Relaxed structures from a DFT study of the midpoint of the slip by 1/6[11-2] on (111) in a random fcc Al0.917Cu0.083 alloy

They can include metastable forms and reference structures, such as a clean host or a free molecule. Learned potentials proposed many of the starting structures, and made any amorphous part.

The alloy (Al66Cu6), relaxed in r2SCAN with the slip held at 50% of its length:
72
Lattice="8.3992 -4.8493 0 0 9.6986 0 -0.6999 0.4041 13.811" pbc="T T T"
Al 2.161 -1.21 1.238
Al 6.248 1.113 1.172
Al 6.239 -3.536 1.313
Al 7.685 -1.216 1.28
Al 0.696 1.214 1.285
Al 3.518 1.165 1.301
Al 2.113 3.622 1.321
Al 4.892 3.618 1.288
Al 7.68 3.636 1.259
Al 0.719 6.059 1.272
Cu 4.91 -1.194 1.367
Al 3.55 6.117 1.385
Al 3.55 -0.49 3.534
Al 6.25 -0.464 3.529
Al 7.659 1.998 3.546
Al 7.693 -2.84 3.586
Al 0.725 -0.416 3.561
Al 2.133 2.008 3.616
Al 4.887 2.021 3.611
Al 0.675 4.437 3.579
Al 3.514 4.444 3.619
Al 6.284 4.487 3.559
Al 2.117 6.847 3.59
Cu 4.908 6.841 3.638
Al 3.529 -2.032 5.833
Al 6.28 -2.039 5.825
Al 2.145 0.428 5.869
Al 7.657 0.408 5.883
Al 4.895 0.451 5.884
Al 0.726 2.823 5.879
Cu 3.49 2.824 5.879
Al 6.261 2.815 5.876
Al 2.106 5.205 5.878
Al 4.884 5.221 5.852
Al 7.715 5.233 5.87
Al 0.711 7.67 5.852
Al 6.297 -3.63 8.145
Al 2.106 -1.214 8.147
Al 4.906 -1.153 8.149
Al 7.674 -1.171 8.148
Al 4.903 3.594 8.117
Al 7.673 3.602 8.147
Al 0.715 1.221 8.18
Al 3.515 1.235 8.162
Cu 6.278 1.204 8.164
Al 2.123 3.607 8.155
Al 0.674 6.047 8.157
Al 3.502 6.063 8.16
Al 4.893 -2.815 10.445
Al 7.729 -2.8 10.435
Al 0.723 -0.365 10.429
Al 6.276 -0.37 10.427
Cu 2.118 2.04 10.379
Al 4.878 2.001 10.409
Al 7.686 2.011 10.397
Al 3.488 4.392 10.45
Al 6.292 4.454 10.437
Al 3.491 -0.366 10.484
Al 0.722 4.42 10.453
Al 2.112 6.879 10.475
Cu 4.899 0.414 12.61
Al 7.699 -4.435 12.721
Al 6.29 -1.975 12.715
Al 7.634 0.411 12.726
Al 2.127 0.456 12.683
Al 0.726 2.834 12.715
Al 3.517 2.774 12.716
Al 6.27 2.802 12.69
Al 4.894 5.267 12.745
Al 0.688 7.695 12.709
Al 2.107 5.287 12.793
Al 3.545 -1.904 12.867

The alloy (Al66Cu6), relaxed in r2SCAN with the slip held at 50% of its length:
72
Lattice="8.3992 -4.8493 0 0 9.6986 0 0 -0.8082 13.792" pbc="T T T"
Cu 5.6 -1.612 1.095
Al 4.252 0.713 1.147
Al 2.796 -1.595 1.172
Al 6.939 0.706 1.153
Al 1.407 0.821 1.215
Al 0.012 3.248 1.178
Al 2.842 3.226 1.212
Al 5.591 3.21 1.212
Al 8.362 3.227 1.213
Al 1.406 5.668 1.218
Al 6.942 -3.961 1.322
Al 4.26 5.741 1.31
Al 4.259 -1.693 3.447
Al 6.935 -1.684 3.458
Al 0.006 0.783 3.602
Al 2.853 0.806 3.576
Al 5.583 0.826 3.586
Al 8.354 0.793 3.556
Al 1.376 3.212 3.556
Al 4.224 3.247 3.602
Al 6.978 3.286 3.575
Al 2.818 5.609 3.598
Al 1.424 8.063 3.553
Cu 5.586 5.625 3.697
Al 6.981 -3.246 5.816
Al 2.852 -0.78 5.837
Al 5.595 -0.764 5.846
Al 1.411 6.451 5.84
Al 4.226 6.473 5.823
Al 8.352 -0.815 5.859
Al 1.432 1.607 5.867
Cu 4.196 1.622 5.893
Al 6.956 1.598 5.878
Al 2.802 3.986 5.875
Al 5.579 4.007 5.86
Al 0.016 8.867 5.871
Al 5.609 -2.361 8.136
Al 8.371 -2.387 8.135
Al 4.224 0.025 8.136
Al 2.825 2.391 8.147
Al 5.609 2.381 8.121
Al 8.371 2.39 8.138
Al 1.363 4.83 8.133
Al 4.199 4.855 8.14
Al 6.998 4.854 8.131
Al 2.804 7.278 8.128
Al 1.417 0.01 8.175
Cu 6.974 -0.013 8.177
Al 6.976 -1.586 10.433
Al 0.021 0.836 10.435
Cu 2.828 0.823 10.379
Al 5.581 0.786 10.404
Al 8.382 0.805 10.384
Al 1.43 3.201 10.427
Al 4.196 3.184 10.427
Al 6.992 3.239 10.441
Al 2.801 5.671 10.432
Al 5.601 5.669 10.433
Al 1.413 8.122 10.428
Al 4.188 -1.569 10.452
Cu 5.607 -0.795 12.641
Al 6.962 -3.164 12.749
Al 4.246 -3.148 12.743
Al 2.816 -0.765 12.662
Al 8.388 -0.795 12.68
Al 1.42 1.623 12.682
Al 4.206 1.568 12.676
Al 6.964 1.566 12.699
Al 5.591 4.045 12.75
Al 2.827 4.078 12.745
Al 8.366 4.073 12.75
Al 1.4 6.49 12.703

The alloy (Al66Cu6), relaxed in r2SCAN with the slip held at 50% of its length:
72
Lattice="8.3992 -4.8493 0 0 9.6986 0 0.6999 0.4041 13.7985" pbc="T T T"
Al 4.252 0.741 1.106
Cu 5.602 -1.597 1.159
Al 8.399 -1.607 1.197
Al 6.948 0.728 1.159
Al 1.398 0.812 1.17
Al 2.834 3.241 1.193
Al 5.588 3.207 1.217
Al 8.379 3.215 1.173
Al 1.408 5.655 1.207
Al 6.951 5.745 1.211
Al 2.803 8.078 1.174
Al 4.245 5.719 1.255
Al 4.229 -0.856 3.367
Al 2.793 1.599 3.424
Al 7.018 4.06 3.416
Cu 5.601 6.455 3.397
Al 8.35 -3.247 3.488
Al 6.921 -0.889 3.456
Al 8.377 1.573 3.488
Al 1.388 4.032 3.519
Al 2.865 6.443 3.53
Al 1.415 8.868 3.455
Al 5.576 1.632 3.585
Al 4.262 4.053 3.603
Al 4.922 -2.049 5.715
Al 6.231 5.218 5.731
Al 0.704 0.392 5.828
Al 3.567 0.437 5.789
Al 7.618 2.811 5.819
Al 2.091 7.685 5.833
Al 7.732 -2.026 5.852
Al 6.327 0.413 5.9
Al 2.168 2.811 5.851
Al 3.469 5.218 5.918
Al 0.672 5.277 5.907
Cu 4.898 2.819 5.964
Al 7.693 -3.641 8.114
Al 3.512 -1.203 8.089
Al 6.303 -1.169 8.146
Al 4.918 1.23 8.144
Al 6.307 3.609 8.083
Al 0.686 3.672 8.141
Al 4.909 6.078 8.108
Al 0.665 8.452 8.106
Al 2.114 1.215 8.152
Cu 7.669 1.205 8.197
Al 3.521 3.596 8.158
Al 2.069 6.058 8.152
Al 6.302 -2.819 10.434
Al 2.116 -0.369 10.399
Al 7.672 -0.368 10.429
Al 0.721 2.042 10.417
Cu 3.528 2.024 10.406
Al 6.277 2.004 10.389
Al 2.125 4.417 10.425
Al 4.893 4.401 10.401
Al 7.694 4.449 10.42
Al 0.683 6.873 10.379
Al 3.508 6.887 10.415
Al 4.888 -0.361 10.451
Cu 6.306 0.425 12.645
Al 7.666 -1.934 12.745
Al 0.67 0.424 12.709
Al 3.514 0.438 12.66
Al 2.115 2.836 12.678
Al 4.9 2.787 12.66
Al 7.661 2.775 12.692
Al 6.288 5.249 12.723
Al 0.689 5.268 12.685
Al 3.521 5.289 12.718
Al 2.109 7.696 12.687
Al 4.956 -1.929 12.761

The alloy (Al66Cu6), relaxed in r2SCAN with the slip held at 50% of its length:
72
Lattice="8.3992 -4.8493 0 0 9.6986 0 -0.6999 0.4041 13.8041" pbc="T T T"
Al 4.25 0.731 1.128
Al 6.949 0.725 1.118
Al 6.951 -3.958 1.237
Al 2.808 -1.612 1.177
Cu 5.604 -1.611 1.156
Al 1.402 0.809 1.167
Al -0.003 3.231 1.175
Al 2.829 3.226 1.162
Al 5.598 3.218 1.191
Al 1.4 5.66 1.183
Al 4.25 5.743 1.221
Al -0.029 8.077 1.168
Al 4.254 -0.892 3.405
Al 6.938 -0.873 3.407
Al -0.003 1.608 3.492
Al 2.832 1.603 3.452
Al 5.589 1.602 3.508
Al 1.39 4.027 3.457
Al 4.22 4.051 3.465
Al 6.995 4.07 3.473
Al -0.047 6.449 3.46
Al 2.829 6.436 3.489
Cu 5.59 6.462 3.474
Al 1.41 8.878 3.462
Cu 4.188 2.415 5.613
Al 4.223 -2.418 5.742
Al 6.985 -2.417 5.709
Al 2.831 -0.004 5.703
Al -0.005 4.826 5.709
Al 5.595 4.868 5.687
Al 1.464 2.4 5.779
Al 2.837 4.767 5.779
Al 1.396 7.244 5.75
Al 0.008 9.686 5.798
Al 5.577 0.073 5.857
Al 6.901 2.415 5.868
Al 3.563 1.234 8.017
Al 4.931 3.558 7.977
Al 6.31 -3.637 8.082
Al 2.106 -1.204 8.093
Al 7.64 -1.151 8.097
Al 3.496 6.044 8.118
Al 0.632 6.055 8.101
Al 4.893 -1.188 8.162
Al 0.737 1.245 8.169
Al 2.089 3.62 8.175
Al 7.698 3.629 8.16
Cu 6.27 1.198 8.254
Al 4.903 -2.827 10.422
Al 7.716 -2.798 10.403
Al 0.723 -0.355 10.414
Al 6.273 -0.375 10.442
Al 3.485 -0.345 10.427
Cu 2.14 2.023 10.417
Al 4.869 2.005 10.356
Al 7.69 2.013 10.383
Al 0.72 4.418 10.411
Al 3.501 4.39 10.399
Al 6.284 4.447 10.396
Al 2.104 6.884 10.401
Al 7.665 -4.42 12.703
Al 3.551 -1.92 12.736
Al 2.12 0.444 12.662
Cu 4.902 0.427 12.653
Al 7.686 0.412 12.678
Al 0.716 2.83 12.658
Al 3.509 2.78 12.664
Al 6.262 2.777 12.668
Al 2.125 5.288 12.701
Al 4.891 5.251 12.713
Al 0.709 7.703 12.688
Al 6.26 -1.945 12.75

The alloy (Al66Cu6), relaxed in r2SCAN with the slip held at 50% of its length:
72
Lattice="8.3992 -4.8493 0 0 9.6986 0 0 -0.8082 13.7982" pbc="T T T"
Al 4.246 0.735 1.113
Al 6.951 0.726 1.119
Al 6.949 -3.959 1.224
Al 2.804 -1.617 1.159
Cu 5.588 -1.613 1.178
Al 8.397 -1.614 1.168
Al 1.408 0.814 1.165
Al 2.837 3.228 1.159
Al 5.602 3.22 1.169
Al 8.375 3.224 1.163
Al 1.404 5.659 1.155
Al 4.248 5.735 1.208
Al 4.244 -0.888 3.394
Al 6.938 -0.884 3.413
Al 8.362 1.59 3.446
Al 1.382 4.028 3.447
Cu 5.596 -3.251 3.472
Al 8.388 -3.245 3.479
Al 1.418 -0.811 3.457
Al 2.837 1.605 3.468
Al 5.582 1.609 3.476
Al 4.227 4.049 3.467
Al 6.991 4.083 3.454
Al 2.829 6.441 3.46
Al 6.98 -2.452 5.719
Al 4.241 -2.429 5.699
Al 8.356 -0.008 5.741
Cu 4.194 2.411 5.695
Al 6.957 2.416 5.744
Al 2.815 4.803 5.721
Al 5.588 4.816 5.728
Al 1.418 7.271 5.717
Al 0.019 -0.017 5.792
Al 2.838 0.034 5.761
Al 5.58 0.048 5.766
Al 1.414 2.416 5.756
Cu 6.981 0.812 7.915
Al 2.809 -1.636 8.004
Al 2.833 3.242 7.955
Al 5.601 3.161 8.003
Al 8.361 3.151 8.043
Al 1.402 5.65 7.967
Al 4.229 5.669 8.012
Al 6.997 -4.048 8.058
Al 8.36 -1.557 8.052
Al 5.619 -1.538 8.058
Al 4.163 0.83 8.077
Al 1.409 0.819 8.159
Al 5.637 0.793 10.317
Al 8.386 0.806 10.262
Al 4.199 -1.536 10.416
Al 1.436 3.172 10.357
Al 4.182 3.163 10.351
Al 6.993 3.258 10.411
Al 2.802 5.681 10.363
Al 5.574 5.662 10.425
Al 1.427 8.169 10.369
Al 8.38 -4.02 10.463
Al 6.965 -1.622 10.472
Cu 2.825 0.803 10.486
Al 4.221 1.562 12.632
Al 6.975 1.563 12.643
Al 0.001 4.052 12.648
Al 1.4 6.489 12.635
Al 4.242 -3.133 12.723
Al 2.816 -0.779 12.652
Cu 5.608 -0.777 12.686
Al 1.416 1.623 12.665
Al 5.582 4.04 12.694
Al 2.823 4.075 12.671
Al 8.366 4.06 12.711
Al 6.945 -3.15 12.766

The alloy (Al66Cu6), relaxed in r2SCAN with the slip held at 50% of its length:
72
Lattice="8.3992 -4.8493 0 0 9.6986 0 0.6999 0.4041 13.8055" pbc="T T T"
Al 8.42 -1.62 1.125
Al 4.236 0.723 1.109
Al 6.955 0.718 1.1
Al 1.42 0.811 1.112
Al 1.397 5.653 1.137
Al 2.801 8.087 1.132
Cu 5.577 -1.608 1.169
Al 2.821 3.231 1.156
Al 5.607 3.228 1.183
Al 8.376 3.221 1.158
Al 4.246 5.744 1.208
Al 6.95 5.748 1.226
Al 8.404 -3.24 3.445
Al 4.245 -0.891 3.386
Al 6.945 -0.89 3.377
Al 8.36 1.589 3.434
Al 1.38 4.035 3.441
Al 6.99 4.083 3.448
Al 2.82 6.44 3.449
Al 1.423 8.889 3.432
Al 2.837 1.607 3.458
Al 5.583 1.605 3.46
Al 4.22 4.051 3.465
Cu 5.589 6.446 3.486
Al 6.979 -2.448 5.682
Al 2.85 0.037 5.733
Al 5.602 0.041 5.738
Al 8.354 -0.007 5.742
Al 1.423 2.42 5.746
Cu 4.203 2.421 5.708
Al 6.956 2.408 5.747
Al 2.805 4.799 5.737
Al 5.582 4.814 5.726
Al 8.408 4.835 5.738
Al 1.407 7.269 5.705
Al 4.23 7.266 5.699
Al 5.619 -1.558 8.014
Al 8.353 -1.576 8.024
Al 1.403 0.819 8.048
Al 4.239 0.833 8.013
Cu 6.982 0.809 8.047
Al 2.831 3.192 7.993
Al 5.614 3.181 8.011
Al 8.372 3.215 8.003
Al 1.362 5.643 7.983
Al 4.202 5.65 8.027
Al 6.994 5.666 8.026
Al 2.794 8.079 7.987
Cu 2.832 1.602 10.162
Al 8.38 1.639 10.231
Al 1.425 4.032 10.241
Al 4.168 -0.813 10.258
Al 4.182 3.966 10.322
Al 6.996 4.065 10.332
Al 2.78 6.46 10.284
Al 5.602 6.481 10.337
Al 1.427 8.952 10.319
Al 8.459 -3.183 10.36
Al 6.985 -0.752 10.392
Al 5.571 1.579 10.374
Al 3.518 0.462 12.535
Al 2.108 2.805 12.546
Al 0.664 5.248 12.592
Al 4.959 -1.895 12.703
Al 0.654 0.394 12.716
Cu 6.295 0.43 12.722
Al 4.931 2.824 12.724
Al 7.67 2.762 12.657
Al 3.525 5.291 12.668
Al 6.298 5.268 12.714
Al 2.114 7.694 12.652
Al 7.658 -1.959 12.757

The alloy (Al66Cu6), relaxed in r2SCAN with the slip held at 50% of its length:
72
Lattice="8.399 -4.8492 0 0 9.6983 0 -0.6999 0.4041 13.7915" pbc="T T T"
Al 4.797 -1.223 1.187
Al 3.459 6.151 1.175
Al 6.323 -3.641 1.286
Al 7.684 -1.252 1.286
Al 3.483 1.227 1.325
Al 6.287 1.212 1.28
Al 2.085 3.637 1.283
Al 7.818 3.638 1.345
Al 4.923 3.666 1.285
Al 0.681 6.059 1.319
Cu 2.096 -1.21 1.402
Al 0.756 1.119 1.351
Al 4.9 -2.819 3.54
Al 3.402 -0.402 3.546
Al 6.253 -0.409 3.545
Al 3.489 4.49 3.54
Al 2.059 6.936 3.54
Al 7.738 -2.859 3.613
Al 2.054 2.028 3.628
Al 4.878 2.032 3.586
Al 7.693 2.037 3.609
Al 0.684 4.43 3.607
Al 6.361 4.45 3.59
Cu 0.684 9.294 3.648
Al 2.064 0.438 5.837
Al 4.898 5.263 5.848
Al 7.728 -4.44 5.886
Al 6.344 -2.041 5.863
Al 4.887 0.41 5.857
Al 7.711 0.362 5.862
Cu 0.673 2.812 5.91
Al 3.458 2.838 5.861
Al 6.311 2.843 5.905
Al 2.066 5.249 5.855
Al 0.685 7.713 5.856
Al 3.489 7.683 5.856
Al 7.715 -1.251 8.142
Al 4.895 -1.21 8.15
Al 2.083 3.627 8.114
Cu 7.722 3.651 8.113
Al 0.667 1.203 8.153
Al 3.494 1.211 8.161
Al 6.334 1.234 8.156
Al 4.944 3.644 8.152
Al 6.332 6.031 8.168
Al 0.681 6.105 8.154
Al 3.496 6.065 8.159
Al 2.04 8.509 8.154
Al 4.939 -2.828 10.429
Cu 7.696 -2.822 10.396
Al 0.664 -0.378 10.443
Al 6.346 -0.434 10.414
Al 4.906 2.003 10.449
Al 7.729 2.058 10.431
Al 0.692 4.412 10.422
Al 3.512 4.419 10.418
Al 6.337 4.474 10.411
Al 3.48 -0.423 10.466
Al 2.049 1.99 10.453
Al 2.12 6.879 10.473
Cu 3.535 -2.025 12.592
Al 7.692 -4.422 12.703
Al 6.275 -2.034 12.688
Al 4.932 0.364 12.691
Al 7.729 0.415 12.733
Al 0.676 2.781 12.713
Al 3.504 2.798 12.736
Al 6.335 2.86 12.733
Al 2.119 5.236 12.687
Al 4.864 5.298 12.715
Al 2.136 0.314 12.843
Al 0.79 7.699 12.831

The alloy (Al66Cu6), relaxed in r2SCAN with the slip held at 50% of its length:
72
Lattice="8.399 -4.8492 0 0 9.6983 0 0 -0.8082 13.8106" pbc="T T T"
Cu 2.778 -1.616 1.115
Al 5.526 -1.632 1.097
Al 7.019 -4.044 1.193
Al 1.432 0.769 1.181
Al 4.167 0.757 1.243
Al 6.992 0.79 1.21
Al 0.006 3.214 1.161
Al 2.8 3.237 1.197
Al 5.61 3.249 1.222
Al 1.41 5.668 1.202
Al 4.143 5.76 1.168
Al 0.112 8.077 1.309
Al 4.075 -1.597 3.425
Al 6.966 -1.606 3.499
Al 5.59 5.669 3.548
Al 0.039 0.765 3.576
Al 2.741 0.811 3.61
Al 5.591 0.827 3.584
Al 1.382 3.213 3.578
Al 4.191 3.239 3.571
Al 7.037 3.244 3.603
Al 0.027 5.717 3.566
Al 2.765 5.688 3.577
Cu 1.392 8.087 3.683
Al 7.052 -3.249 5.842
Al 2.771 -0.781 5.809
Al 5.585 -0.814 5.818
Al 0.011 4.009 5.84
Al 4.191 6.478 5.847
Cu 1.374 1.611 5.913
Al 4.154 1.617 5.863
Al 7.014 1.623 5.896
Al 2.76 4.029 5.858
Al 5.595 4.052 5.856
Al 1.382 6.503 5.865
Al 0.027 8.9 5.883
Al 5.597 -2.426 8.132
Al 1.373 -0.002 8.131
Al 4.198 -0.006 8.145
Al 7.025 0.015 8.136
Al 0.014 2.389 8.138
Al 2.784 2.416 8.113
Al 5.643 2.43 8.146
Al 1.377 4.891 8.144
Al 4.195 4.854 8.148
Cu 0.018 7.288 8.129
Al 2.745 7.298 8.143
Al 7.034 4.824 8.176
Al 7.038 -1.646 10.414
Cu 0.009 0.814 10.413
Al 2.757 0.781 10.423
Al 5.601 0.795 10.44
Al 1.392 3.208 10.414
Al 4.21 3.209 10.422
Al 7.031 3.259 10.416
Al 0.018 5.696 10.41
Al 5.635 5.654 10.44
Al 1.362 8.109 10.408
Al 4.195 -1.647 10.459
Al 2.825 5.665 10.467
Al 6.992 -3.246 12.673
Al 5.61 -0.835 12.702
Al 1.394 1.581 12.676
Al 4.197 1.589 12.731
Al 7.039 1.64 12.746
Al 2.813 4.04 12.706
Al 0.019 4.059 12.714
Al 5.571 4.075 12.734
Cu 4.22 6.443 12.655
Al 0.006 8.901 12.681
Al 2.849 -0.895 12.758
Al 1.477 6.478 12.763

The alloy (Al66Cu6), relaxed in r2SCAN with the slip held at 50% of its length:
72
Lattice="8.399 -4.8492 0 0 9.6983 0 0.6999 0.4041 13.8051" pbc="T T T"
Al 5.501 -1.613 1.128
Al 4.146 5.745 1.11
Al 8.39 -1.636 1.181
Al 1.455 0.734 1.228
Al 4.194 0.81 1.205
Al 7.004 0.808 1.2
Al 2.787 3.217 1.224
Al 5.621 3.247 1.178
Al 1.392 5.638 1.211
Al 6.999 5.648 1.154
Al 0.1 8.075 1.236
Cu 2.803 8.105 1.167
Al 8.387 -3.263 3.418
Al 4.061 -0.797 3.439
Al 4.231 4.076 3.426
Al 2.766 6.532 3.385
Al 5.587 6.474 3.428
Cu 1.38 8.907 3.42
Al 6.953 -0.812 3.474
Al 5.578 1.612 3.49
Al 8.421 1.645 3.55
Al 7.071 4.033 3.484
Al 2.74 1.63 3.606
Al 1.416 4.022 3.596
Al 4.885 -2.014 5.804
Al 7.773 -2.042 5.819
Al 0.746 0.41 5.767
Al 4.832 2.836 5.823
Al 3.427 5.227 5.781
Al 6.28 5.268 5.81
Al 2.058 7.719 5.75
Al 3.52 0.429 5.883
Al 6.314 0.419 5.858
Al 7.689 2.857 5.911
Al 0.696 5.227 5.901
Cu 2.096 2.794 5.979
Al 7.737 -3.676 8.13
Al 3.439 -1.2 8.128
Al 6.304 -1.219 8.114
Al 2.059 1.19 8.128
Al 0.72 3.589 8.148
Al 3.489 3.639 8.093
Al 6.329 3.651 8.139
Al 2.088 6.121 8.117
Al 4.895 6.07 8.116
Cu 0.708 8.501 8.096
Al 4.905 1.215 8.155
Al 7.731 1.238 8.159
Al 6.339 -2.831 10.415
Al 2.063 -0.385 10.403
Al 4.891 -0.434 10.442
Al 7.74 -0.434 10.405
Cu 0.701 2.016 10.433
Al 3.442 1.995 10.408
Al 6.3 2.012 10.437
Al 2.093 4.423 10.396
Al 4.907 4.431 10.403
Al 7.736 4.475 10.394
Al 0.728 6.905 10.4
Al 3.53 6.875 10.46
Cu 4.922 -2.021 12.655
Al 7.68 -2.033 12.677
Al 0.718 0.413 12.682
Al 6.312 0.374 12.692
Al 2.089 2.792 12.683
Al 4.889 2.808 12.71
Al 7.742 2.849 12.708
Al 3.504 5.245 12.697
Al 0.715 5.267 12.7
Al 6.268 5.282 12.694
Al 3.549 0.323 12.755
Al 2.198 7.684 12.765

The alloy (Al66Cu6), relaxed in r2SCAN with the slip held at 50% of its length:
72
Lattice="8.399 -4.8492 0 0 9.6983 0 -0.6999 0.4041 13.7977" pbc="T T T"
Al 5.508 -1.619 1.135
Al 4.154 5.742 1.119
Cu 2.803 -1.604 1.164
Al 1.44 0.732 1.23
Al 4.198 0.805 1.184
Al 6.996 0.805 1.187
Al -0.014 3.198 1.183
Al 2.79 3.229 1.178
Al 5.619 3.249 1.179
Al 7.009 5.649 1.173
Al 1.399 5.66 1.174
Al 0.095 8.083 1.223
Al 5.609 -3.218 3.446
Al 4.091 -0.795 3.417
Al 4.2 4.08 3.429
Al 2.755 6.554 3.375
Al 6.958 -0.811 3.469
Al 0.036 1.57 3.509
Al 2.767 1.617 3.488
Al 5.579 1.627 3.505
Al 1.385 4.03 3.475
Al 7.058 4.035 3.497
Al -0.011 6.47 3.493
Cu 1.369 8.899 3.454
Al 4.208 -2.4 5.715
Al 2.73 0.04 5.724
Cu 1.392 2.401 5.654
Al 2.791 4.876 5.678
Al 5.58 4.867 5.73
Al 1.421 7.301 5.668
Al 7.068 -2.444 5.789
Al 5.578 0.01 5.777
Al 4.111 2.445 5.772
Al 0.034 4.788 5.783
Al -0.006 9.658 5.823
Al 7.007 2.435 5.879
Al 2.086 3.634 7.982
Al 4.874 -1.232 8.129
Al 3.512 1.195 8.137
Al 0.7 1.254 8.063
Al 4.989 3.629 8.098
Al 6.36 6.024 8.137
Al 0.668 6.124 8.088
Al 3.507 6.06 8.082
Al 2.022 8.508 8.083
Al 7.675 -1.236 8.185
Al 6.305 1.206 8.173
Cu 7.705 3.654 8.225
Al 3.505 4.42 10.349
Al 4.934 -2.835 10.412
Cu 7.714 -2.83 10.445
Al 0.669 -0.363 10.374
Al 3.483 -0.442 10.441
Al 6.332 -0.441 10.419
Al 2.052 2.005 10.379
Al 4.893 2.003 10.423
Al 7.728 2.054 10.399
Al 0.701 4.429 10.384
Al 6.328 4.477 10.396
Al 2.133 6.873 10.422
Al 7.714 -4.434 12.664
Cu 3.517 -2.027 12.668
Al 6.279 -2.041 12.673
Al 2.146 0.326 12.747
Al 4.906 0.366 12.681
Al 7.72 0.412 12.693
Al 0.691 2.791 12.672
Al 3.493 2.812 12.683
Al 6.34 2.847 12.694
Al 2.116 5.256 12.662
Al 4.868 5.281 12.687
Al 0.796 7.693 12.728

The alloy (Al66Cu6), relaxed in r2SCAN with the slip held at 50% of its length:
72
Lattice="8.399 -4.8492 0 0 9.6983 0 0 -0.8082 13.8037" pbc="T T T"
Al 7.013 -4.047 1.147
Al 5.5 -1.618 1.116
Al 4.152 5.741 1.1
Cu 2.792 -1.618 1.182
Al 8.39 -1.645 1.176
Al 1.442 0.725 1.21
Al 4.192 0.804 1.16
Al 6.997 0.809 1.155
Al 2.798 3.231 1.17
Al 5.619 3.255 1.17
Al 1.403 5.659 1.163
Al 0.097 8.084 1.219
Al 5.605 -3.226 3.429
Al 4.087 -0.803 3.405
Al 6.957 -0.813 3.44
Al 4.195 4.083 3.438
Al 2.754 6.538 3.391
Cu 1.378 -0.799 3.489
Al 0.038 1.584 3.477
Al 2.755 1.619 3.479
Al 5.573 1.621 3.454
Al 1.391 4.028 3.483
Al 7.063 4.047 3.474
Al -0.001 6.481 3.464
Al 7.046 -2.452 5.742
Al 4.196 -2.426 5.719
Al 2.756 0.043 5.715
Al 5.585 0.004 5.741
Cu 1.378 2.391 5.724
Al 4.146 2.43 5.727
Al 0.013 4.818 5.731
Al 2.764 4.85 5.739
Al 5.606 4.863 5.745
Al 1.388 7.312 5.699
Al 0.028 0.019 5.786
Al 7.01 2.43 5.758
Cu 0.027 8.1 7.887
Al 2.782 -1.599 7.979
Al 5.617 -1.623 8.023
Al 4.189 0.807 8.049
Al 7.039 0.863 8.04
Al 0.02 3.233 7.967
Al 2.753 3.216 7.972
Al 5.607 3.23 7.981
Al 1.376 5.74 8.044
Al 1.349 0.764 8.125
Al 4.194 5.648 8.059
Al 7.051 -4.108 8.164
Al 4.207 3.22 10.343
Al 7.057 3.314 10.273
Al 1.348 8.138 10.284
Al 7.052 -1.69 10.362
Al 4.183 -1.633 10.4
Al 2.787 0.78 10.438
Al 5.627 0.797 10.391
Al 1.389 3.165 10.362
Al 0.022 5.65 10.432
Al 2.8 5.674 10.432
Cu 0.015 0.814 10.528
Al 5.585 5.671 10.454
Al 2.808 4.039 12.649
Al 0.018 8.892 12.634
Al 6.98 -3.246 12.677
Al 2.845 -0.898 12.736
Al 5.61 -0.848 12.652
Al 1.395 1.582 12.689
Al 4.205 1.602 12.679
Al 7.037 1.649 12.681
Al 0.017 4.043 12.684
Al 5.576 4.059 12.668
Al 1.487 6.486 12.735
Cu 4.207 6.472 12.667

The alloy (Al66Cu6), relaxed in r2SCAN with the slip held at 50% of its length:
72
Lattice="8.399 -4.8492 0 0 9.6983 0 0.6999 0.4041 13.7981" pbc="T T T"
Al 5.523 -1.625 1.087
Al 8.375 -1.642 1.149
Al 6.998 0.8 1.135
Al 1.392 5.662 1.145
Al 4.148 5.743 1.131
Al 7.027 5.654 1.125
Al 1.432 0.729 1.236
Al 4.201 0.803 1.168
Al 2.798 3.236 1.172
Al 5.625 3.241 1.169
Al 0.095 8.087 1.184
Cu 2.781 8.09 1.183
Al 4.092 -0.811 3.38
Al 6.958 -0.809 3.423
Al 7.065 4.048 3.449
Al 4.198 4.077 3.431
Al 2.741 6.538 3.395
Al 5.609 6.473 3.417
Al 8.434 -3.254 3.48
Al 2.763 1.621 3.481
Al 5.579 1.617 3.454
Al 8.391 1.633 3.456
Al 1.386 4.031 3.462
Cu 1.378 8.895 3.495
Al 7.041 -2.441 5.74
Al 2.768 0.031 5.689
Al 5.58 0.002 5.725
Al 8.411 -0.035 5.715
Cu 1.382 2.402 5.735
Al 4.161 2.428 5.741
Al 2.771 4.842 5.723
Al 5.599 4.856 5.721
Al 1.382 7.315 5.712
Al 4.19 7.277 5.707
Al 7.005 2.442 5.761
Al 8.424 4.86 5.751
Cu 8.42 3.255 7.943
Al 8.424 -1.656 7.983
Al 5.581 -1.616 8.032
Al 1.376 0.801 7.996
Al 7.017 0.833 7.988
Al 2.79 3.222 7.989
Al 5.646 3.246 8.034
Al 1.377 5.686 8
Al 4.206 5.661 8.026
Al 2.76 8.1 7.995
Al 4.185 0.802 8.051
Al 7.019 5.636 8.058
Cu 8.408 -3.236 10.177
Al 7.045 -0.799 10.223
Al 8.392 1.652 10.233
Al 1.379 8.871 10.241
Al 5.597 1.628 10.307
Al 1.381 3.973 10.29
Al 4.208 4.032 10.313
Al 7.055 4.103 10.321
Al 2.789 6.435 10.289
Al 4.213 -0.842 10.426
Al 2.737 1.574 10.351
Al 5.664 6.507 10.41
Al 7.658 -2.069 12.538
Al 6.286 0.336 12.611
Al 0.698 0.432 12.556
Al 0.714 5.259 12.621
Cu 4.908 -2.027 12.743
Al 2.118 2.826 12.716
Al 4.911 2.804 12.686
Al 7.747 2.826 12.652
Al 6.274 5.247 12.725
Al 3.537 5.288 12.653
Al 2.209 7.705 12.684
Al 3.527 0.354 12.773
